Relaxed structures from a DFT study of these cases:
- Ru in place of one Al atom in the top plane of the Al/Ir-terminated IrAl(110) surface
- Ru in place of one Al atom 2.2 Å below the Al/Ir-terminated IrAl(110) surface
- Ru in place of one Al atom 4.4 Å below the Al/Ir-terminated IrAl(110) surface

They can include metastable forms, forms that only their symmetry keeps from distorting, and reference structures, such as a clean host or a free molecule. Many lattices were held, and may come from another functional. Learned potentials proposed many of the starting structures, and made any amorphous part.

A slab (23 Al, 24 Ir and 1 Ru atoms), relaxed in rev-vdW-DF2 with the first 16 atoms held:
48
Lattice="7.3646 0 0 -2.4549 6.9434 0 0 0 24.1" pbc="T T F"
Al 3.682 0 5.5
Ir 6.137 0.868 5.5
Al 1.227 1.736 5.5
Ir 3.682 2.604 5.5
Al -1.227 3.472 5.5
Ir 1.227 4.34 5.5
Al 3.682 5.207 5.5
Ir -1.227 6.075 5.5
Al 0 0 7.626
Ir 2.455 0.868 7.626
Al 4.91 1.736 7.626
Ir 0 2.604 7.626
Al 2.455 3.472 7.626
Ir 4.91 4.34 7.626
Al 0 5.207 7.626
Ir 2.455 6.075 7.626
Al 3.682 0 9.736
Al 1.229 1.737 9.737
Ir 3.684 2.603 9.75
Al -1.227 3.472 9.736
Ir 1.227 4.341 9.75
Al 3.682 5.206 9.738
Ir 6.14 0.866 9.758
Ir -1.23 6.078 9.758
Al 0.001 0 11.908
Ir 2.462 0.873 11.858
Al 4.915 1.733 11.888
Ir 0.004 2.611 11.858
Al 2.456 3.472 11.893
Ir 4.909 4.333 11.859
Al -0.003 5.211 11.888
Ir 2.45 6.071 11.859
Al 3.684 0 14.025
Ir 6.123 0.88 13.959
Al 1.222 1.727 14.029
Ir 3.674 2.611 13.976
Al -1.226 3.472 14.025
Ir 1.238 4.334 13.976
Al 3.691 5.218 14.028
Ir -1.21 6.065 13.958
Ir 2.432 0.83 16.025
Ir -0.027 2.569 16.026
Ir 4.94 4.376 16.026
Ir 2.481 6.114 16.025
Al 0.002 0.001 16.243
Ru 2.457 3.472 16.225
Al 4.832 1.792 16.333
Al 0.082 5.152 16.334

A slab (23 Al, 24 Ir and 1 Ru atoms), relaxed in rev-vdW-DF2 with the first 16 atoms held:
48
Lattice="7.3646 0 0 -2.4549 6.9434 0 0 0 24.1" pbc="T T F"
Al 3.682 0 5.5
Ir 6.137 0.868 5.5
Al 1.227 1.736 5.5
Ir 3.682 2.604 5.5
Al -1.227 3.472 5.5
Ir 1.227 4.34 5.5
Al 3.682 5.207 5.5
Ir -1.227 6.075 5.5
Al 0 0 7.626
Ir 2.455 0.868 7.626
Al 4.91 1.736 7.626
Ir 0 2.604 7.626
Al 2.455 3.472 7.626
Ir 4.91 4.34 7.626
Al 0 5.207 7.626
Ir 2.455 6.075 7.626
Ir 6.133 0.867 9.749
Al 1.232 1.73 9.734
Ir 3.683 2.6 9.748
Al 6.136 3.47 9.736
Ir 1.225 4.341 9.748
Al 3.676 5.21 9.733
Ir -1.225 6.074 9.748
Al 1.227 6.942 9.748
Ir 0.01 2.595 11.838
Ir 4.898 4.346 11.838
Ir 2.456 0.865 11.859
Al 4.921 1.752 11.92
Al 2.454 3.47 11.889
Al -0.013 5.189 11.92
Ir 2.452 6.075 11.859
Al 4.909 6.941 11.889
Ir 6.139 0.842 13.962
Ir 3.658 2.596 13.962
Ir 1.25 4.344 13.962
Ir -1.23 6.098 13.962
Al 1.227 6.942 14.041
Al 1.181 1.767 14.053
Ru 6.136 3.469 14.113
Al 3.728 5.173 14.053
Ir 2.441 0.879 16.034
Ir 2.471 6.065 16.035
Ir 0.044 2.573 16.131
Ir 4.867 4.37 16.131
Al 4.915 1.742 16.258
Al -0.004 5.201 16.258
Al 0.001 0 16.38
Al 2.456 3.472 16.38

A slab (23 Al, 24 Ir and 1 Ru atoms), relaxed in rev-vdW-DF2 with the first 16 atoms held:
48
Lattice="7.3646 0 0 -2.4549 6.9434 0 0 0 24.1" pbc="T T F"
Al 3.682 0 5.5
Ir 6.137 0.868 5.5
Al 1.227 1.736 5.5
Ir 3.682 2.604 5.5
Al -1.227 3.472 5.5
Ir 1.227 4.34 5.5
Al 3.682 5.207 5.5
Ir -1.227 6.075 5.5
Al 0 0 7.626
Ir 2.455 0.868 7.626
Al 4.91 1.736 7.626
Ir 0 2.604 7.626
Al 2.455 3.472 7.626
Ir 4.91 4.34 7.626
Al 0 5.207 7.626
Ir 2.455 6.075 7.626
Al 3.682 0 9.742
Ir 6.122 0.878 9.733
Al -1.227 3.472 9.742
Ir -1.213 6.065 9.734
Al 1.216 1.72 9.771
Ir 3.678 2.608 9.753
Ir 1.233 4.337 9.753
Al 3.694 5.224 9.771
Ru 0 0 11.932
Ir 2.488 0.886 11.882
Al 4.956 1.704 11.913
Ir 0.006 2.641 11.882
Al 2.456 3.473 11.91
Ir 4.905 4.303 11.882
Al -0.046 5.241 11.913
Ir 2.422 6.059 11.882
Ir 6.12 0.881 14.026
Ir 3.684 2.604 13.978
Ir 1.228 4.341 13.978
Ir -1.21 6.064 14.026
Al 3.683 0.001 14.077
Al 1.22 1.725 14.056
Al -1.227 3.472 14.077
Al 3.691 5.219 14.057
Ir 2.461 0.872 16.069
Ir 0.001 2.61 16.069
Ir 4.913 4.339 16.07
Ir 2.453 6.078 16.07
Al 0.002 0.003 16.324
Al 2.457 3.475 16.312
Al 4.889 1.755 16.362
Al 0.025 5.194 16.361
